Relaxed structures: Pna21 BeSiN2(010) on R-3c Al2O3(01-12)

1 cell of BeSiN2(010) on 1 of Al2O3(01-12), with [001] along [2-1-10]; the film is strained by +2.9% and +1.6% in the plane and −0.7% along its normal. The learned potential PET-MAD placed the film on the substrate, for up to three pairs of terminations. DFT then relaxed up to 6 Å on each side of the interface, with the rest of the substrate held and the rest of the film rigid, and the same atoms of each slab alone.

The interface (20 Al, 12 Be, 24 N, 30 O and 12 Si atoms), relaxed in r2SCAN+rVV10:
98
Lattice="4.7491 0 0 0 5.1145 0 0 0 46.08" pbc="T T F"
O 3.141 1.017 6.519
O 3.983 3.575 6.521
Al 4.614 0.123 6.928
Al 2.51 2.68 6.928
O 0.93 1.597 7.434
O 1.445 4.154 7.434
Al 2.357 0.474 8.209
Al 0.019 3.032 8.21
O 3.11 2.291 8.658
O 4.014 4.849 8.659
O 1.638 0.562 9.935
O 0.736 3.118 9.935
Al 2.376 2.348 10.321
Al 4.748 4.905 10.322
O 3.829 1.233 11.028
O 3.295 3.791 11.028
Al 2.375 0.119 11.736
Al 0 2.676 11.736
O 1.647 1.909 12.092
O 0.727 4.466 12.092
O 3.102 0.206 13.437
O 4.022 2.763 13.437
Al 2.375 1.996 13.792
Al 0 4.553 13.792
O 0.92 0.881 14.5
O 1.454 3.438 14.5
Al 0 2.323 15.208
Al 2.375 4.881 15.208
O 3.102 1.556 15.564
O 4.022 4.114 15.564
O 0.727 2.411 16.909
O 1.647 4.968 16.909
Al 2.375 1.643 17.264
Al 0 4.201 17.264
O 3.828 0.527 17.975
O 3.296 3.085 17.988
Al 4.742 1.969 18.69
Al 2.385 4.534 18.693
O 1.639 1.202 19.03
O 0.736 3.762 19.036
O 4.021 2.034 20.398
O 3.119 4.659 20.41
Al 2.344 1.29 20.724
Al 0.056 3.879 20.734
O 1.513 2.751 21.428
O 0.935 0.198 21.469
Al 4.708 1.64 22.164
Al 2.468 4.144 22.217
O 4.178 3.499 22.396
O 2.927 0.94 22.648
N 0.386 1.655 23.976
Si 2.083 1.682 24.026
Be 4.361 3.275 24.024
N 2.566 3.348 24.066
Be 4.462 0.802 25.325
N 2.651 0.77 25.378
N 0.263 4.214 25.392
Si 2.021 4.245 25.426
N 0.246 1.706 26.826
Be 2.051 1.673 26.821
N 2.649 3.394 26.815
Si 4.416 3.368 26.814
Si 4.425 0.816 28.222
Be 2.049 4.225 28.241
N 0.24 4.263 28.209
N 2.658 0.84 28.25
N 0.285 1.648 29.635
Si 2.049 1.685 29.655
N 2.611 3.349 29.67
Be 4.423 3.386 29.656
N 2.613 0.794 31.058
Be 4.425 0.83 31.077
N 0.284 4.203 31.096
Si 2.049 4.245 31.073
N 0.241 1.702 32.524
Be 2.053 1.664 32.503
N 2.658 3.401 32.48
Si 4.423 3.366 32.505
N 2.656 0.846 33.945
Si 4.422 0.807 33.925
Be 2.055 4.221 33.921
N 0.243 4.258 33.908
N 0.285 1.648 35.334
Si 2.049 1.685 35.353
N 2.615 3.345 35.367
Be 4.423 3.386 35.355
N 2.622 0.792 36.74
Be 4.414 0.815 36.717
N 0.28 4.202 36.778
Si 2.05 4.245 36.755
N 2.662 3.425 38.196
Si 4.426 3.383 38.225
N 0.266 1.746 38.26
Be 2.052 1.716 38.3
Si 4.27 0.668 39.362
Be 1.953 4.486 39.381
N 0.332 4.323 39.522
N 2.663 0.809 39.587

The strained slab of Pna21 BeSiN2(010) alone (12 Be, 24 N and 12 Si atoms), relaxed in r2SCAN+rVV10:
48
Lattice="4.7491 0 0 0 5.1145 0 0 0 28.8" pbc="T T F"
N 0.29 1.68 6.594
N 2.703 3.277 6.654
Si 1.898 1.812 6.805
Be 4.33 3.125 6.79
N 2.644 0.743 7.92
Be 4.427 0.769 7.875
N 0.286 4.188 7.988
Si 2.054 4.217 7.955
N 0.25 1.703 9.445
N 2.653 3.403 9.41
Si 4.425 3.366 9.428
Be 2.043 1.682 9.456
Si 4.428 0.814 10.831
Be 2.05 4.226 10.835
N 0.243 4.264 10.821
N 2.659 0.841 10.853
N 0.286 1.648 12.243
Si 2.05 1.685 12.263
N 2.612 3.349 12.278
Be 4.424 3.387 12.264
N 2.614 0.794 13.666
Be 4.426 0.83 13.684
N 0.285 4.204 13.704
Si 2.05 4.245 13.681
N 0.242 1.703 15.132
Be 2.054 1.664 15.111
N 2.659 3.401 15.088
Si 4.424 3.366 15.113
Si 4.423 0.807 16.533
Be 2.056 4.222 16.528
N 0.244 4.258 16.515
N 2.657 0.847 16.552
N 0.286 1.648 17.941
Si 2.05 1.685 17.961
N 2.616 3.346 17.975
Be 4.424 3.387 17.962
N 2.623 0.793 19.348
Be 4.415 0.816 19.325
N 0.281 4.202 19.386
Si 2.051 4.245 19.363
N 2.663 3.425 20.804
Si 4.427 3.383 20.832
N 0.267 1.746 20.868
Be 2.053 1.717 20.908
Si 4.271 0.668 21.969
Be 1.954 4.487 21.989
N 0.333 4.323 22.13
N 2.664 0.809 22.195

The interface (20 Al, 12 Be, 24 N, 30 O and 12 Si atoms), relaxed in r2SCAN+rVV10:
98
Lattice="4.7491 0 0 0 5.1145 0 0 0 46.08" pbc="T T F"
O 3.141 1.017 6.525
O 3.983 3.575 6.527
Al 4.614 0.123 6.934
Al 2.51 2.68 6.934
O 0.93 1.597 7.44
O 1.445 4.154 7.44
Al 2.357 0.474 8.215
Al 0.019 3.032 8.216
O 3.11 2.291 8.665
O 4.014 4.849 8.665
O 1.638 0.562 9.941
O 0.736 3.118 9.942
Al 2.376 2.348 10.327
Al 4.748 4.905 10.328
O 3.829 1.233 11.035
O 3.295 3.791 11.035
Al 2.375 0.119 11.743
Al 0 2.676 11.743
O 1.647 1.909 12.098
O 0.727 4.466 12.098
O 3.102 0.206 13.444
O 4.022 2.763 13.444
Al 2.375 1.996 13.799
Al 0 4.553 13.799
O 0.92 0.881 14.507
O 1.454 3.438 14.507
Al 0 2.323 15.215
Al 2.375 4.881 15.215
O 3.102 1.556 15.57
O 4.022 4.114 15.57
O 0.727 2.411 16.916
O 1.647 4.968 16.916
Al 2.375 1.643 17.271
Al 0 4.201 17.271
O 3.828 0.527 17.983
O 3.296 3.085 17.993
Al 4.743 1.969 18.695
Al 2.385 4.533 18.701
O 1.637 1.199 19.038
O 0.735 3.764 19.043
O 4.016 2.036 20.398
O 3.114 4.655 20.42
Al 2.345 1.281 20.733
Al 0.051 3.887 20.737
O 1.503 2.739 21.433
O 0.932 0.2 21.486
Al 4.707 1.653 22.146
Al 2.452 4.132 22.262
O 4.191 3.494 22.401
O 2.944 0.948 22.649
N 0.402 1.622 23.99
Si 2.134 1.74 24.03
Be 4.271 3.366 24.023
N 2.539 3.378 24.055
N 2.708 0.828 25.374
Si 4.466 0.787 25.37
N 0.236 4.241 25.382
Be 2.034 4.209 25.386
N 0.269 1.69 26.773
Be 2.081 1.665 26.812
N 2.672 3.382 26.84
Si 4.433 3.355 26.8
N 2.635 0.781 28.248
Be 4.444 0.814 28.221
N 0.302 4.201 28.201
Si 2.068 4.23 28.232
Si 2.066 1.676 29.647
N 2.636 3.34 29.629
Be 4.447 3.376 29.642
N 0.299 1.636 29.666
N 2.677 0.835 31.055
Si 4.442 0.798 31.075
N 0.255 4.248 31.09
Be 2.066 4.211 31.076
N 0.257 1.689 32.478
Be 2.068 1.653 32.497
N 2.676 3.394 32.516
Si 4.441 3.353 32.493
N 2.633 0.78 33.944
Be 4.445 0.819 33.923
N 0.301 4.196 33.9
Si 2.067 4.232 33.925
Si 2.066 1.676 35.345
N 2.636 3.34 35.327
Be 4.447 3.376 35.34
N 0.305 1.646 35.361
N 2.681 0.831 36.737
Be 2.066 4.221 36.714
Si 4.442 0.805 36.759
N 0.253 4.244 36.773
N 0.268 1.7 38.184
N 2.69 3.371 38.241
Si 4.454 3.357 38.214
Be 2.086 1.702 38.282
Si 1.988 4.497 39.332
Be 4.32 0.67 39.389
N 0.344 4.296 39.517
N 2.744 0.805 39.579

The strained slab of Pna21 BeSiN2(010) alone (12 Be, 24 N and 12 Si atoms), relaxed in r2SCAN+rVV10:
48
Lattice="4.7491 0 0 0 5.1145 0 0 0 28.8" pbc="T T F"
N 2.743 3.354 6.593
N 0.344 1.733 6.658
Si 1.989 1.93 6.833
Be 4.321 3.231 6.773
N 2.688 0.804 7.934
Be 2.086 4.252 7.898
Si 4.456 0.796 7.959
N 0.273 4.253 7.995
N 0.253 1.683 9.404
N 2.679 3.383 9.443
Si 4.443 3.36 9.418
Be 2.066 1.662 9.455
Be 4.445 0.816 10.837
N 0.304 4.202 10.821
Si 2.07 4.226 10.838
N 2.634 0.779 10.857
N 2.636 3.339 12.242
N 0.299 1.636 12.279
Si 2.066 1.675 12.259
Be 4.447 3.375 12.254
N 2.678 0.834 13.667
Si 4.442 0.797 13.687
N 0.255 4.248 13.702
Be 2.066 4.21 13.689
N 0.257 1.688 15.09
Be 2.068 1.653 15.109
N 2.676 3.393 15.128
Si 4.441 3.352 15.105
Be 4.445 0.818 16.535
N 0.301 4.196 16.512
Si 2.067 4.231 16.537
N 2.633 0.78 16.556
N 2.636 3.339 17.94
N 0.305 1.645 17.974
Si 2.066 1.675 17.958
Be 4.447 3.375 17.953
N 2.681 0.83 19.35
Be 2.066 4.22 19.326
Si 4.442 0.804 19.371
N 0.253 4.244 19.386
N 0.268 1.699 20.796
Si 4.454 3.356 20.827
Be 2.086 1.702 20.894
N 2.69 3.37 20.853
Si 1.988 4.496 21.945
Be 4.32 0.669 22.001
N 0.344 4.295 22.13
N 2.744 0.805 22.191
